Relaxed structures from a DFT study of these cases:
- a Ga dangling bond (backed by three N) with added F near the interface of SiO2 on the polar faces of Al0.25Ga0.75N
- a Ga dangling bond (backed by three N) near the interface of SiO2 on the polar faces of Al0.25Ga0.75N

They can include metastable forms and reference structures, such as a clean host or a free molecule. Learned potentials proposed many of the starting structures, and made any amorphous part.

A periodic cell (Al20FGa59H5N75O73Si33, charge -1, net moment 1 μB), relaxed in r2SCAN:
266
Lattice="11.4786 0 0 -0.4415 11.4701 0 0.8757 -0.6175 24.9292" pbc="T T T"
N 2.297 8.83 0.424
N 8.494 7.167 0.482
N 4.622 11.05 0.566
N 9.4 4.145 0.663
N 6.242 4.883 0.726
N 3.295 5.706 0.698
N 0.157 6.436 0.68
N 5.424 7.92 0.665
N 1.875 0.405 0.845
N 7.223 1.893 0.848
N 1.032 3.384 0.825
N 10.753 9.554 0.822
N 7.783 10.314 0.821
N 10.372 1.124 0.909
N 4.132 2.687 0.935
Ga 8.031 5.395 1.245
Ga 1.918 7.02 1.247
Ga 10.292 7.703 1.219
Ga 4.094 9.287 1.2
Ga 6.791 0.074 1.335
Ga 3.741 0.838 1.293
Ga 11.152 4.688 1.32
Ga 7.218 8.505 1.296
Al 1.05 10.056 1.265
Al 0.592 1.647 1.442
Ga 9.01 2.382 1.391
Ga 2.784 3.964 1.41
Al 5.02 6.163 1.359
Al 9.484 10.845 1.419
Ga 5.909 3.16 1.486
N 8.032 5.44 3.226
N 1.971 7.004 3.228
N 10.272 7.713 3.19
N 7.156 8.476 3.238
N 4.106 9.217 3.196
N 1.099 9.976 3.176
N 6.771 0.082 3.281
N 3.724 0.847 3.262
N 0.624 1.639 3.301
N 8.971 2.399 3.33
N 2.805 3.989 3.338
N 11.167 4.681 3.26
N 5.006 6.209 3.255
N 9.441 10.788 3.288
N 5.907 3.199 3.394
Ga 10.779 9.493 3.847
Ga 1.947 0.321 3.862
Ga 10.321 1.118 3.914
Ga 4.118 2.647 3.934
Ga 1.029 3.431 3.935
Ga 9.391 4.203 3.915
Al 6.316 4.969 3.913
Al 3.261 5.74 3.891
Ga 0.162 6.473 3.857
Ga 8.512 7.214 3.881
Al 5.421 7.978 3.853
Al 2.38 8.752 3.86
Ga 7.657 10.266 3.901
Ga 4.569 11.013 3.903
Ga 7.206 1.867 3.957
N 1.934 0.335 5.801
N 10.313 1.109 5.841
N 6.32 4.967 5.803
N 3.232 5.748 5.784
N 0.183 6.442 5.818
N 8.518 7.237 5.827
N 5.41 8.017 5.757
N 2.402 8.731 5.775
N 10.768 9.504 5.787
N 7.187 1.833 5.887
N 4.11 2.644 5.868
N 0.991 3.442 5.86
N 9.44 4.211 5.856
N 7.615 10.302 5.85
N 4.593 11.001 5.863
Ga 8.977 2.395 6.449
Al 1.925 6.974 6.401
Ga 10.304 7.728 6.444
Al 4.135 9.243 6.437
Ga 1.056 10.018 6.433
Ga 9.423 10.776 6.425
Al 6.759 0.08 6.47
Ga 3.695 0.835 6.468
Ga 0.611 1.62 6.455
Ga 5.892 3.182 6.486
Ga 2.779 3.959 6.457
Al 11.182 4.696 6.451
Ga 8.074 5.456 6.511
Ga 5.001 6.239 6.507
Ga 7.169 8.497 6.485
N 11.184 4.67 8.328
N 1.928 6.949 8.277
N 4.174 9.216 8.338
N 6.752 0.1 8.36
N 3.665 0.877 8.42
N 0.639 1.573 8.391
N 8.973 2.384 8.363
N 5.859 3.221 8.435
N 2.809 3.917 8.383
N 10.278 7.751 8.379
N 7.13 8.471 8.444
N 1.059 10.078 8.383
N 9.422 10.768 8.353
N 8.028 5.434 8.459
N 5.049 6.237 8.489
Al 4.11 2.674 8.943
Ga 2.372 8.719 8.93
Al 1.94 0.352 9.006
Ga 10.301 1.097 8.959
Ga 7.203 1.901 9.018
Ga 1.031 3.391 9.026
Ga 9.42 4.167 9.021
Ga 0.161 6.467 8.972
Ga 10.762 9.529 9.011
Ga 7.648 10.274 8.989
Ga 4.554 11.017 9.012
Al 6.31 4.947 9.14
Ga 3.238 5.703 9.077
Ga 8.513 7.229 9.089
Al 5.412 7.996 9.144
N 4.09 2.692 10.785
N 2.369 8.721 10.819
N 10.294 1.102 10.862
N 9.427 4.091 10.932
N 11.578 6.501 10.867
N 7.679 10.283 10.903
N 1.951 0.368 10.952
N 7.258 1.903 10.958
N 0.988 3.306 10.963
N 3.218 5.677 11.013
N 8.562 7.249 11.035
N 10.779 9.535 10.997
N 4.536 11.006 10.998
N 6.329 4.924 11.099
N 5.348 8.065 11.123
Ga 3.764 0.949 11.412
Ga 6.783 0.109 11.516
Al 0.543 1.543 11.534
Al 9.018 2.355 11.548
Ga 11.199 4.685 11.507
Ga 1.13 10.006 11.452
Ga 9.424 10.81 11.515
Ga 5.827 3.074 11.59
Al 10.334 7.742 11.57
Ga 2.749 3.884 11.658
Ga 8.173 5.408 11.676
Ga 1.851 6.956 11.697
Ga 7.211 8.525 11.67
Al 3.931 9.312 11.67
Ga 4.954 6.202 11.795
O 5.18 2.045 13.069
O 2.839 9.679 13.146
O 11.729 0.973 13.157
O 9.307 2.118 13.243
H 2.776 3.689 13.173
F 10.574 7.999 13.194
O 6.957 -0.077 13.285
O 11.421 5.08 13.26
O 8.74 5.319 13.392
O 7.521 8.902 13.438
O 5.021 6.079 13.632
O 9.113 11.026 13.691
Si 10.314 1.075 13.936
Si 7.531 10.397 14.014
Si 10.134 5.234 14.199
Si 5.297 2.306 14.671
Si 3.096 9.289 14.732
O 6.451 3.466 14.833
O 3.398 7.726 14.861
Si 4.223 6.348 15.004
O 4.441 10.119 15.009
O 3.808 2.7 15.182
O 10.182 3.96 15.205
O 3.072 5.216 15.255
O 10.194 6.491 15.251
O 10.663 1.434 15.477
O 5.744 1.067 15.602
O 7.011 10.487 15.555
O 1.21 3.219 15.666
Si 2.746 3.736 15.819
O 1.912 9.594 15.813
Si 5.481 10.963 15.89
Si 11.12 2.93 15.985
O 7.847 5.551 15.982
Si 7.209 4.043 16.143
Si 9.041 6.64 16.342
O 5.173 6.49 16.358
O 8.697 8.236 16.557
O 10.941 9.696 16.686
O 8.217 2.949 16.785
Si 1.004 9.422 17.152
O 6.037 4.206 17.262
O 3.012 3.776 17.398
Si 9.501 9.383 17.385
O 5.062 10.617 17.406
O 10.713 3.038 17.567
Si 5.676 5.718 17.716
O 8.602 10.708 17.696
O 9.556 6.185 17.814
O 1.101 7.962 17.912
Si 9.172 2.935 18.104
O 1.485 10.554 18.239
O 6.992 6.249 18.561
Si 3.171 4.619 18.742
O 4.443 5.627 18.75
O 9.017 1.565 18.93
O 1.876 5.566 18.949
O 9.92 8.895 18.882
Si 5.453 -0.413 18.953
Si 8.528 0.038 19.032
Si 8.509 5.755 18.97
O 4.518 0.91 19.122
O 8.684 4.141 19.093
O 6.956 0.023 19.298
Si 1.428 7.087 19.262
Si 1.73 -0.359 19.759
O 3.41 3.452 19.826
O 4.513 9.752 19.805
O 2.124 1.196 19.964
O 2.654 7.84 19.999
Si 3.607 1.873 20.077
Si 10.014 9.825 20.215
O 11.239 10.868 20.191
O 8.97 6.47 20.343
O 11.643 6.879 20.284
O 8.71 10.755 20.33
Si 3.32 9.129 20.714
O 2.202 10.294 20.813
Si 10.261 7.113 21.083
O 10.134 8.705 21.353
O 4.359 1.903 21.504
O 5.789 -0.267 22.078
O 3.67 8.667 22.241
Si 5.259 1.152 22.589
O 10.167 6.454 22.599
O 6.174 8.623 23.134
O 5.357 4.165 23.218
O 1.571 7.303 23.212
O 11.501 4.245 23.265
O 2.761 4.7 23.317
O 6.463 1.922 23.363
O 10.198 1.901 23.359
O 8.791 4.092 23.352
O 7.422 6.244 23.379
O 8.208 -0.573 23.545
O 1.553 0.872 23.471
O 4.701 6.592 23.512
O 8.751 8.32 23.546
Si 2.706 8.377 23.533
Ga 6.023 10.358 23.514
O 2.002 9.857 23.648
O 10.343 10.343 23.598
O 4.134 0.648 23.723
Ga 7.03 3.707 23.713
Ga 1.192 5.564 23.657
Si 8.978 6.736 23.672
Si 10.216 3.446 23.776
Si 4.213 5.064 23.827
Si 6.168 7.223 23.817
Ga 11.287 0.585 23.861
Si 2.719 -0.062 24.015
Si 8.871 9.848 23.98
H 1.937 2.755 24.729
H 11.573 9.029 24.73
H 8.059 1.249 24.752
H 5.101 2.116 24.851

A periodic cell (Al20FGa59H5N75O73Si33, charge +2), relaxed in r2SCAN:
266
Lattice="11.4786 0 0 -0.4415 11.4701 0 0.8757 -0.6175 24.9292" pbc="T T T"
N 2.295 8.825 0.441
N 8.491 7.164 0.483
N 4.619 11.05 0.589
N 9.399 4.144 0.691
N 6.239 4.885 0.747
N 3.292 5.702 0.721
N 0.156 6.432 0.704
N 5.417 7.918 0.681
N 10.749 9.549 0.847
N 7.778 10.309 0.843
N 1.878 0.402 0.865
N 10.369 1.118 0.934
N 7.219 1.891 0.87
N 4.127 2.68 0.948
N 1.029 3.381 0.852
Ga 10.287 7.698 1.226
Ga 4.089 9.284 1.211
Ga 6.79 0.069 1.349
Ga 3.739 0.832 1.311
Ga 11.151 4.687 1.337
Ga 8.031 5.399 1.254
Ga 1.914 7.021 1.262
Ga 7.216 8.499 1.3
Al 1.046 10.052 1.276
Ga 9.01 2.378 1.403
Ga 2.78 3.96 1.425
Al 5.016 6.166 1.377
Al 9.479 10.839 1.434
Al 0.591 1.642 1.455
Ga 5.904 3.159 1.495
N 8.03 5.438 3.249
N 10.269 7.709 3.214
N 4.104 9.215 3.219
N 1.096 9.973 3.2
N 6.77 0.075 3.304
N 3.721 0.844 3.289
N 0.623 1.632 3.326
N 11.168 4.678 3.291
N 5.004 6.207 3.278
N 1.968 7.002 3.256
N 7.156 8.471 3.258
N 9.441 10.782 3.314
N 8.97 2.391 3.354
N 5.903 3.195 3.412
N 2.805 3.984 3.361
Ga 1.947 0.312 3.877
Ga 10.322 1.109 3.929
Ga 4.116 2.642 3.948
Ga 1.032 3.421 3.947
Ga 9.388 4.197 3.919
Al 6.311 4.966 3.924
Al 3.26 5.736 3.902
Ga 0.162 6.473 3.868
Ga 8.512 7.212 3.892
Al 5.419 7.976 3.865
Al 2.38 8.751 3.875
Ga 10.781 9.488 3.861
Ga 7.658 10.259 3.913
Ga 4.568 11.007 3.916
Ga 7.203 1.86 3.964
N 1.932 0.327 5.83
N 6.311 4.964 5.827
N 3.229 5.744 5.806
N 5.408 8.013 5.785
N 2.4 8.734 5.804
N 10.771 9.501 5.819
N 10.316 1.098 5.872
N 7.184 1.828 5.906
N 4.104 2.642 5.895
N 0.997 3.429 5.887
N 9.432 4.2 5.875
N 0.177 6.442 5.853
N 8.519 7.235 5.857
N 7.62 10.296 5.878
N 4.591 11.001 5.888
Al 11.178 4.683 6.44
Al 1.929 6.977 6.404
Ga 9.425 10.766 6.45
Al 6.758 0.074 6.482
Ga 3.693 0.832 6.483
Ga 0.615 1.607 6.477
Ga 8.972 2.383 6.453
Ga 5.888 3.174 6.49
Ga 2.781 3.961 6.47
Ga 8.066 5.451 6.507
Ga 4.992 6.238 6.518
Ga 10.299 7.733 6.46
Ga 7.163 8.495 6.494
Al 4.133 9.246 6.454
Ga 1.056 10.016 6.46
N 11.177 4.641 8.33
N 1.932 6.955 8.292
N 6.764 0.09 8.382
N 3.664 0.879 8.446
N 0.647 1.554 8.428
N 8.974 2.363 8.379
N 2.803 3.931 8.422
N 10.276 7.756 8.434
N 4.177 9.221 8.365
N 1.064 10.074 8.431
N 9.439 10.749 8.398
N 5.854 3.209 8.451
N 8.019 5.427 8.472
N 5.031 6.235 8.526
N 7.129 8.464 8.471
Ga 0.165 6.434 8.9
Ga 10.309 1.083 8.988
Ga 7.2 1.89 9.025
Al 4.106 2.667 8.955
Ga 1.033 3.366 9.026
Ga 9.407 4.148 9.002
Ga 2.382 8.727 8.951
Ga 7.658 10.267 9.014
Ga 4.557 11.028 9.024
Al 1.958 0.339 9.072
Al 6.293 4.935 9.134
Ga 3.228 5.716 9.109
Ga 8.495 7.218 9.079
Ga 10.791 9.538 9.072
Al 5.41 7.998 9.161
N 4.052 2.73 10.807
N 0.159 6.427 10.803
N 2.392 8.673 10.842
N 10.297 1.083 10.895
N 9.415 4.074 10.917
N 7.7 10.271 10.931
N 1.981 0.348 11.02
N 7.248 1.903 10.976
N 0.971 3.279 10.985
N 4.541 11.028 11.005
N 6.291 4.918 11.092
N 3.127 5.761 11.11
N 8.529 7.215 11.072
N 5.357 8.071 11.157
N 10.828 9.533 11.165
Ga 10.357 7.688 11.407
Ga 6.785 0.104 11.525
Ga 3.787 0.979 11.527
Ga 11.176 4.641 11.487
Al 0.552 1.5 11.578
Al 9.009 2.341 11.57
Ga 5.811 3.07 11.596
Ga 2.725 3.912 11.643
Al 1.777 7.035 11.551
Al 3.95 9.341 11.649
Ga 9.42 10.812 11.608
Ga 8.117 5.369 11.662
Ga 7.201 8.544 11.719
Ga 1.234 9.987 11.675
Ga 4.944 6.22 11.82
F 1.026 7.715 12.946
O 5.091 1.963 13.032
O 2.736 9.838 13.092
O 11.724 0.945 13.199
H 2.65 3.745 13.184
O 11.325 5.162 13.206
O 6.96 -0.083 13.289
O 9.331 2.146 13.258
O 8.658 5.159 13.365
O 7.585 8.913 13.472
O 5.036 5.997 13.632
O 9.1 11.049 13.745
Si 10.313 1.098 13.983
Si 7.514 10.409 14.067
Si 10.056 5.24 14.181
O 3.387 7.741 14.547
Si 5.224 2.288 14.644
Si 3.034 9.304 14.662
O 6.403 3.425 14.751
Si 4.175 6.378 14.949
O 4.407 10.095 14.913
O 10.021 6.634 15.038
O 3.74 2.762 15.092
O 2.997 5.27 15.2
O 10.201 4.061 15.254
O 10.641 1.497 15.507
O 5.622 1.049 15.586
O 6.931 10.499 15.578
O 1.18 3.265 15.68
Si 2.71 3.79 15.807
O 7.76 5.613 15.839
O 1.908 9.526 15.796
Si 5.381 10.943 15.877
Si 11.099 2.985 16.032
Si 7.141 4.092 16.048
Si 8.935 6.719 16.235
O 5.054 6.598 16.326
O 8.639 8.312 16.491
O 10.941 9.665 16.636
O 8.172 3.038 16.713
O 5.95 4.293 17.13
Si 0.99 9.392 17.148
Si 9.491 9.418 17.343
O 3.034 3.829 17.365
O 4.895 10.574 17.361
O 10.652 3.087 17.59
O 8.644 10.779 17.621
Si 5.612 5.789 17.657
O 9.489 6.205 17.672
O 1.09 7.935 17.897
Si 9.087 2.992 18.068
O 1.469 10.532 18.22
O 6.953 6.322 18.445
Si 3.163 4.636 18.741
O 4.423 5.661 18.733
O 9.878 8.917 18.839
Si 5.395 -0.44 18.912
O 8.892 1.619 18.871
Si 8.464 5.817 18.878
Si 8.496 0.065 18.956
O 8.598 4.206 19.036
O 1.853 5.556 18.962
O 4.506 0.908 19.109
O 6.921 -0.045 19.161
Si 1.402 7.079 19.266
Si 1.701 -0.365 19.738
O 3.413 3.447 19.793
O 4.483 9.754 19.818
O 2.098 1.193 19.922
Si 3.579 1.865 20.049
O 2.625 7.835 20.008
O 8.935 6.525 20.245
Si 9.966 9.848 20.176
O 11.209 10.869 20.16
O 11.602 6.903 20.268
O 8.677 10.803 20.265
Si 3.282 9.127 20.715
O 2.168 10.298 20.808
Si 10.207 7.139 21.041
O 10.059 8.73 21.321
O 4.301 1.88 21.498
O 5.852 -0.227 22.077
O 3.646 8.685 22.25
O 10.109 6.456 22.547
Si 5.222 1.162 22.575
O 5.351 4.158 23.231
O 1.564 7.293 23.229
O 6.138 8.627 23.156
O 11.489 4.254 23.287
O 2.752 4.673 23.348
O 10.184 1.897 23.399
O 6.414 1.96 23.352
O 8.796 4.105 23.376
O 7.4 6.232 23.392
O 1.551 0.88 23.506
O 4.694 6.576 23.52
Si 2.69 8.376 23.542
Ga 6.016 10.361 23.538
O 8.2 -0.569 23.574
O 8.721 8.316 23.564
O 10.339 10.335 23.627
O 4.14 0.599 23.715
Ga 7.04 3.759 23.726
Ga 1.191 5.558 23.669
Si 8.963 6.73 23.662
O 1.971 9.847 23.679
Si 10.215 3.446 23.798
Si 6.153 7.223 23.831
Ga 11.283 0.579 23.87
Si 4.197 5.056 23.852
Si 2.709 -0.074 24.031
Si 8.863 9.843 23.996
H 8.074 1.243 24.773
H 1.931 2.752 24.755
H 11.568 9.027 24.755
H 5.091 2.107 24.863

A periodic cell (Al20FGa59H5N75O73Si33), relaxed in HSE06:
266
Lattice="11.4786 0 0 -0.4415 11.4701 0 0.8757 -0.6175 24.9292" pbc="T T T"
N 2.302 8.815 0.444
N 8.491 7.152 0.492
N 4.619 11.041 0.597
N 9.4 4.13 0.689
N 6.238 4.863 0.748
N 3.295 5.688 0.716
N 0.161 6.418 0.706
N 5.421 7.906 0.688
N 10.752 9.535 0.848
N 1.878 0.386 0.872
N 10.368 1.109 0.941
N 7.221 1.876 0.882
N 1.03 3.361 0.854
N 7.777 10.3 0.864
N 4.132 2.661 0.959
Ga 10.291 7.683 1.233
Ga 4.092 9.273 1.216
Ga 3.738 0.817 1.325
Ga 11.154 4.669 1.339
Ga 8.026 5.38 1.252
Ga 1.922 7.007 1.262
Ga 7.216 8.486 1.31
Al 1.05 10.035 1.278
Ga 6.786 0.058 1.367
Ga 9.009 2.366 1.417
Ga 2.786 3.942 1.419
Al 5.019 6.145 1.372
Al 9.485 10.828 1.442
Al 0.589 1.623 1.468
Ga 5.904 3.142 1.506
N 8.03 5.411 3.241
N 1.97 6.976 3.249
N 10.269 7.683 3.21
N 4.106 9.193 3.215
N 1.097 9.947 3.196
N 6.77 0.051 3.314
N 3.719 0.816 3.295
N 0.622 1.603 3.33
N 11.165 4.651 3.284
N 5.006 6.182 3.27
N 7.158 8.448 3.258
N 9.442 10.757 3.315
N 8.97 2.365 3.359
N 5.903 3.168 3.418
N 2.803 3.958 3.351
Ga 1.944 0.286 3.885
Ga 10.321 1.083 3.937
Ga 4.114 2.618 3.949
Ga 1.029 3.397 3.943
Ga 9.386 4.171 3.923
Al 6.314 4.938 3.919
Al 3.262 5.707 3.893
Ga 0.16 6.442 3.865
Ga 8.509 7.183 3.89
Al 5.42 7.951 3.86
Al 2.382 8.725 3.869
Ga 10.78 9.461 3.859
Ga 7.659 10.236 3.919
Ga 4.568 10.982 3.922
Ga 7.205 1.836 3.974
N 1.927 0.287 5.834
N 6.316 4.925 5.814
N 3.235 5.7 5.786
N 0.179 6.401 5.838
N 8.517 7.196 5.844
N 5.413 7.98 5.769
N 2.402 8.703 5.787
N 10.77 9.46 5.808
N 10.314 1.058 5.876
N 7.184 1.793 5.909
N 4.1 2.601 5.889
N 0.992 3.392 5.872
N 9.431 4.163 5.869
N 7.625 10.26 5.879
N 4.593 10.966 5.886
Al 11.176 4.639 6.436
Al 1.939 6.938 6.373
Ga 10.296 7.692 6.449
Al 4.138 9.206 6.439
Al 6.763 0.036 6.481
Ga 3.688 0.793 6.482
Ga 0.611 1.576 6.479
Ga 8.976 2.345 6.459
Ga 5.882 3.139 6.484
Ga 2.772 3.917 6.462
Ga 8.068 5.413 6.507
Ga 5 6.202 6.495
Ga 7.169 8.457 6.492
Ga 1.048 9.973 6.456
Ga 9.434 10.723 6.46
N 1.961 6.913 8.24
N 11.17 4.594 8.316
N 4.181 9.174 8.343
N 6.763 0.044 8.375
N 3.651 0.822 8.444
N 0.637 1.523 8.43
N 8.971 2.319 8.381
N 5.841 3.165 8.438
N 2.792 3.871 8.401
N 10.272 7.695 8.403
N 1.045 10.014 8.427
N 9.451 10.687 8.409
N 8.014 5.379 8.461
N 5.049 6.196 8.48
N 7.139 8.42 8.46
Ga 0.186 6.401 8.837
Al 4.092 2.622 8.947
Ga 2.385 8.679 8.916
Al 1.925 0.287 9.04
Ga 10.301 1.03 8.982
Ga 7.19 1.852 9.01
Ga 1.018 3.34 9.046
Ga 9.398 4.11 8.999
Ga 3.253 5.656 9.049
Ga 7.659 10.219 9.006
Ga 4.558 10.973 8.999
Al 6.286 4.893 9.121
Ga 8.502 7.165 9.09
Al 5.42 7.951 9.139
Ga 10.778 9.438 9.1
N 0.266 6.396 10.703
N 4.049 2.641 10.796
N 2.394 8.629 10.81
N 10.288 1.015 10.888
N 7.235 1.855 10.949
N 9.397 4.049 10.923
N 7.701 10.223 10.924
N 1.928 0.288 10.991
N 0.945 3.276 11.029
N 3.21 5.667 10.996
N 4.529 10.965 10.988
N 6.261 4.863 11.067
N 8.53 7.144 11.061
N 5.367 8.029 11.128
N 10.822 9.383 11.236
Ga 3.733 0.888 11.387
Ga 11.154 4.687 11.424
Al 1.901 6.919 11.43
Ga 6.786 0.057 11.497
Al 8.999 2.296 11.518
Al 0.523 1.477 11.567
Ga 5.798 3.018 11.589
Ga 10.385 7.447 11.565
Al 3.949 9.271 11.63
Ga 1.214 9.919 11.613
Ga 9.437 10.726 11.586
Ga 2.744 3.864 11.653
Ga 8.07 5.306 11.658
Ga 7.223 8.485 11.697
Ga 4.946 6.171 11.792
O 10.707 5.888 12.867
O 5.163 2.074 13.097
F 1.62 7.151 13.059
O 2.721 9.71 13.089
O 11.683 0.941 13.194
O 9.268 2.125 13.214
H 2.752 3.766 13.182
O 6.906 -0.138 13.262
O 8.318 5.155 13.449
O 7.595 8.897 13.454
O 4.984 6.152 13.626
O 9.059 11.055 13.781
Si 10.262 1.109 13.95
Si 7.481 10.389 14.043
Si 9.747 5.449 14.107
Si 5.242 2.376 14.687
Si 3.007 9.378 14.711
O 6.315 3.593 14.851
O 10.377 4.204 14.902
O 3.523 7.887 14.888
O 4.231 10.385 14.95
Si 4.209 6.437 15.008
O 9.811 6.745 15.085
O 3.756 2.765 15.196
O 3.043 5.317 15.233
O 10.601 1.63 15.442
O 6.862 10.465 15.543
O 5.761 1.169 15.624
O 1.206 3.332 15.603
Si 2.728 3.842 15.816
O 1.796 9.592 15.772
Si 11.104 3.131 15.862
Si 5.369 11.049 15.871
O 7.68 5.687 15.987
Si 7.089 4.16 16.139
Si 8.813 6.821 16.336
O 5.115 6.524 16.39
O 8.517 8.403 16.593
O 8.217 3.13 16.654
O 10.866 9.7 16.657
Si 0.927 9.442 17.143
O 5.994 4.264 17.329
O 10.656 3.312 17.419
O 2.95 3.898 17.395
Si 9.424 9.499 17.383
O 4.954 10.664 17.378
O 8.594 10.867 17.629
O 9.449 6.325 17.738
Si 5.607 5.778 17.762
O 1.046 7.989 17.902
Si 9.142 3.097 17.994
O 1.399 10.581 18.221
O 6.923 6.347 18.574
O 8.996 1.715 18.795
Si 3.11 4.675 18.778
O 4.381 5.683 18.797
Si 5.422 -0.358 18.925
Si 8.452 5.866 18.937
O 9.825 9.016 18.875
Si 8.506 0.192 18.957
O 8.64 4.258 19.017
O 1.813 5.614 19.016
O 4.486 0.956 19.117
O 6.931 0.122 19.194
Si 1.388 7.153 19.274
Si 1.698 -0.333 19.752
O 3.364 3.476 19.82
O 4.521 9.811 19.805
O 2.093 1.221 19.949
O 2.644 7.905 19.953
Si 3.573 1.9 20.082
Si 9.938 9.931 20.212
O 11.223 10.892 20.227
O 8.943 6.548 20.303
O 11.598 7.029 20.298
O 8.694 10.944 20.269
Si 3.318 9.17 20.697
O 2.2 10.332 20.784
Si 10.198 7.21 21.079
O 9.983 8.795 21.342
O 4.328 1.909 21.508
O 5.791 -0.245 22.103
O 3.648 8.675 22.217
Si 5.232 1.165 22.598
O 10.118 6.508 22.572
O 5.372 4.212 23.214
O 1.59 7.288 23.236
O 6.137 8.63 23.176
O 11.471 4.282 23.289
O 2.766 4.681 23.344
O 6.421 1.942 23.383
O 10.213 1.907 23.383
O 8.786 4.098 23.389
O 7.401 6.247 23.394
O 1.544 0.851 23.517
O 4.671 6.61 23.548
Si 2.723 8.364 23.536
Ga 6.017 10.371 23.535
O 8.204 -0.576 23.591
O 8.71 8.318 23.597
O 4.119 0.646 23.735
Ga 7.022 3.71 23.727
Ga 1.206 5.554 23.68
Si 8.956 6.735 23.683
O 2.019 9.842 23.676
O 10.332 10.329 23.659
Si 10.212 3.45 23.801
Si 4.213 5.067 23.843
Si 6.151 7.224 23.841
Ga 11.278 0.575 23.892
Si 2.718 -0.077 24.043
Si 8.858 9.841 24.027
H 8.061 1.225 24.788
H 1.931 2.715 24.76
H 11.57 9.019 24.759
H 5.111 2.073 24.877
